Relaxed surfaces of Cs2RbPd3In5 (P-3m1)

Miller indices refer to the conventional cell with roughly a = 5.5 Å, c = 46.9 Å. A slab's termination, or an adsorbate's site, needn't be the most stable one. Unless it was free, the lattice is the bulk crystal's, which may come from another functional.

A (11-22) slab (24 Cs, 60 In, 36 Pd and 12 Rb atoms), relaxed in r2SCAN+rVV10 with the first 60 atoms held:
132
Lattice="9.6085 0 0 0 47.4129 0 0 0 29.9253" pbc="T T F"
In 0 12.316 12.358
In 6.406 12.321 12.359
Cs 3.203 14.594 12.626
In 4.804 37.943 12.584
In 8.007 37.951 12.585
Cs 1.601 39.982 12.825
Rb 6.406 18.871 13.13
Cs 4.804 42.155 13.081
In 1.601 44.208 13.322
In 8.007 44.204 13.322
Pd 0.801 9.916 13.472
Pd 5.605 9.916 13.471
Rb 0 22.733 13.585
Pd 0 46.439 13.585
In 4.804 46.439 13.585
Pd 4.003 35.55 13.699
Pd 8.807 35.55 13.698
In 1.601 1.262 13.849
In 8.007 1.258 13.848
Rb 3.203 26.594 14.04
Cs 4.804 3.31 14.09
Cs 8.007 5.483 14.346
Cs 6.406 30.872 14.544
In 1.601 7.515 14.585
In 4.804 7.523 14.586
Pd 3.202 9.754 14.849
In 0 33.15 14.813
In 3.203 33.145 14.812
In 8.007 9.78 14.852
Pd 2.402 46.277 14.963
Pd 7.206 46.277 14.963
In 1.601 11.996 15.113
In 4.804 11.991 15.113
Pd 1.602 35.387 15.076
In 6.406 35.361 15.073
In 0 37.618 15.339
In 3.203 37.626 15.34
Cs 8.007 14.269 15.381
Cs 6.406 39.658 15.579
Cs 0 41.831 15.835
Rb 1.601 18.547 15.885
In 3.203 43.879 16.077
In 6.406 43.883 16.077
Pd 0.801 9.592 16.226
Pd 5.605 9.591 16.227
Rb 4.804 22.408 16.34
In 0 46.115 16.34
Pd 4.804 46.115 16.34
Pd 4.003 35.225 16.453
Pd 8.807 35.225 16.454
In 3.203 0.933 16.603
In 6.406 0.937 16.603
Cs 0 2.986 16.845
Rb 8.007 26.27 16.795
Cs 3.203 5.159 17.101
In 0 7.199 17.341
In 6.406 7.19 17.34
Cs 1.601 30.547 17.299
In 4.804 32.825 17.567
In 8.007 32.82 17.567
Cs 6.635 33.165 8.099
Pd 4.174 36.127 8.334
In 3.182 33.795 9.312
Cs 6.152 40.506 9.456
Pd 2.216 46.806 9.538
Pd 1.571 36.074 9.654
In 6.354 36.54 9.736
In 3.205 38.219 9.719
Cs 0.132 42.76 9.712
In 9.553 38.228 9.843
In 0.295 33.709 9.899
In 3.23 44.519 10.498
Cs 9.293 3.538 10.655
In 6.34 44.556 10.697
Pd 8.685 35.887 10.821
In 3.046 1.566 10.882
Pd 5.394 10.313 10.852
Pd 4.77 46.727 10.874
In 9.596 46.765 10.871
Cs 3.334 5.982 11.033
Rb 1.422 18.988 10.991
Pd 3.954 35.839 11.007
In 6.153 1.521 11.286
Rb 4.777 22.992 11.339
In 6.443 7.961 11.648
In 9.535 7.902 11.933
Rb 7.923 27.054 11.885
Cs 1.753 30.964 11.935
In 3.119 10.089 12.14
Pd 8.015 10.145 12.145
In 4.798 33.419 12.057
In 7.937 33.401 12.125
Pd 7.266 46.638 12.08
Pd 2.43 46.605 12.236
In 1.559 35.664 12.345
Pd 6.396 35.681 12.351
In 3.245 9.469 17.581
Pd 8.014 9.461 17.577
Pd 7.233 45.968 17.691
In 6.468 11.732 17.81
In 1.685 35.002 17.779
Pd 6.394 34.989 17.78
Pd 2.454 45.949 17.848
In 0.005 11.719 17.873
Cs 3.054 14.163 18.001
Rb 6.488 18.088 18.04
In 4.866 37.234 17.998
In 7.937 37.173 18.262
Rb 0.029 22.151 18.587
In 1.531 43.59 18.708
Pd 0.847 9.295 18.919
Rb 3.386 26.154 18.934
Cs 1.431 39.042 18.906
In 8.003 43.522 18.882
Pd 9.569 45.737 19.045
In 4.784 45.752 19.048
In 1.325 0.582 19.146
Pd 5.726 9.23 19.113
Pd 9.016 34.835 19.072
Cs 4.92 41.567 19.236
In 7.848 0.522 19.571
In 4.506 11.406 20.035
In 4.835 6.89 20.078
In 1.561 6.902 20.216
In 8.061 8.571 20.185
Cs 4.47 2.33 20.257
Pd 3.221 9.044 20.268
Cs 8.179 4.571 20.434
Pd 7.01 45.513 20.362
In 1.618 11.338 20.612
Pd 0.623 9.011 21.595
Cs 7.773 11.925 21.851

A (11-20) slab (24 Cs, 60 In, 36 Pd and 12 Rb atoms), relaxed in r2SCAN+rVV10 with the first 60 atoms held:
132
Lattice="9.6085 0 0 0 47.0873 0 0 0 27.475" pbc="T T F"
In 0 0 12.351
Pd 4.804 0 12.351
In 3.203 2.247 12.351
In 6.406 2.251 12.351
Cs 0 4.314 12.351
Cs 3.203 6.501 12.351
In 6.406 8.547 12.351
In 0 8.556 12.351
In 3.203 10.828 12.351
Pd 8.006 10.802 12.351
In 0 13.054 12.351
In 6.406 13.06 12.351
Cs 3.203 15.348 12.351
Rb 6.406 19.656 12.351
Rb 0 23.544 12.351
Rb 3.203 27.432 12.351
Cs 6.406 31.739 12.351
In 0 34.033 12.351
In 3.203 34.028 12.351
Pd 1.602 36.286 12.351
In 6.406 36.259 12.351
In 0 38.532 12.351
In 3.203 38.54 12.351
Cs 6.406 40.586 12.351
Cs 0 42.774 12.351
In 3.203 44.836 12.351
In 6.406 44.84 12.351
Pd 2.402 0 13.737
Pd 7.206 0 13.737
Pd 0.801 10.802 13.738
Pd 5.605 10.802 13.737
Pd 4.003 36.286 13.737
Pd 8.807 36.286 13.738
Pd 0 0 15.124
In 4.804 0 15.124
In 8.007 2.247 15.124
In 1.601 2.251 15.124
Cs 4.804 4.314 15.124
Cs 8.007 6.501 15.124
In 1.601 8.547 15.124
In 4.804 8.556 15.124
Pd 3.202 10.802 15.124
In 8.007 10.828 15.124
In 1.601 13.06 15.124
In 4.804 13.054 15.124
Cs 8.007 15.348 15.124
Rb 1.601 19.656 15.124
Rb 4.804 23.544 15.124
Rb 8.007 27.432 15.124
Cs 1.601 31.739 15.124
In 4.804 34.033 15.124
In 8.007 34.028 15.124
In 1.601 36.259 15.124
Pd 6.406 36.286 15.124
In 4.804 38.532 15.124
In 8.007 38.54 15.124
Cs 1.601 40.586 15.124
Cs 4.804 42.774 15.124
In 1.601 44.84 15.124
In 8.007 44.836 15.124
Pd 2.597 0.177 8.288
Pd 0.61 10.81 8.297
Pd 9.007 36.295 8.297
Cs 7.838 13.958 8.525
Cs 1.789 33.216 8.484
Cs 4.643 4.093 8.869
Cs 8.218 6.345 8.941
Cs 1.444 40.827 8.923
Cs 5.175 42.989 8.878
In 1.794 44.925 9.329
In 1.555 8.554 9.407
In 8.086 38.558 9.412
In 1.559 2.295 9.546
In 1.623 12.989 9.545
In 7.992 34.111 9.541
In 4.821 0.008 9.618
Pd 0.038 0.053 9.619
In 4.821 8.513 9.586
In 8.032 10.301 9.644
Pd 3.208 10.671 9.632
Pd 6.409 36.445 9.633
In 4.787 38.59 9.585
In 8.048 2.204 9.705
In 1.576 36.841 9.65
In 8.304 44.878 9.769
In 4.545 12.962 9.961
In 5.08 34.143 9.968
Rb 4.81 23.547 10.108
Rb 1.432 19.262 10.183
Rb 8.185 27.835 10.183
Pd 5.696 10.731 10.817
Pd 3.914 36.366 10.814
Pd 7.153 47.047 10.832
Pd 0.831 10.783 10.995
Pd 8.78 36.307 10.996
Pd 2.374 47.08 10.992
Pd 5.635 10.783 16.48
Pd 3.975 36.307 16.479
Pd 7.178 47.08 16.483
Pd 2.349 47.047 16.643
Pd 0.892 10.731 16.658
Pd 8.718 36.366 16.661
Rb 6.237 19.262 17.292
Rb 3.381 27.835 17.292
Rb 0.005 23.547 17.367
In 9.349 12.962 17.514
In 0.275 34.143 17.507
In 3.499 44.878 17.706
In 3.244 2.204 17.77
In 3.228 10.301 17.831
Pd 8.012 10.671 17.843
Pd 1.605 36.445 17.842
In 6.38 36.841 17.825
In 0.017 0.008 17.857
Pd 4.842 0.053 17.855
In 6.363 2.295 17.928
In 0.016 8.513 17.889
In 6.427 12.989 17.93
In 3.188 34.111 17.934
In 9.591 38.59 17.89
In 6.359 8.554 18.068
In 3.282 38.558 18.063
In 6.598 44.925 18.146
Cs 3.414 6.345 18.534
Cs 9.448 4.093 18.606
Cs 6.248 40.827 18.552
Cs 0.371 42.989 18.597
Cs 3.034 13.958 18.95
Cs 6.593 33.216 18.99
Pd 7.401 0.177 19.187
Pd 5.414 10.81 19.178
Pd 4.203 36.295 19.178
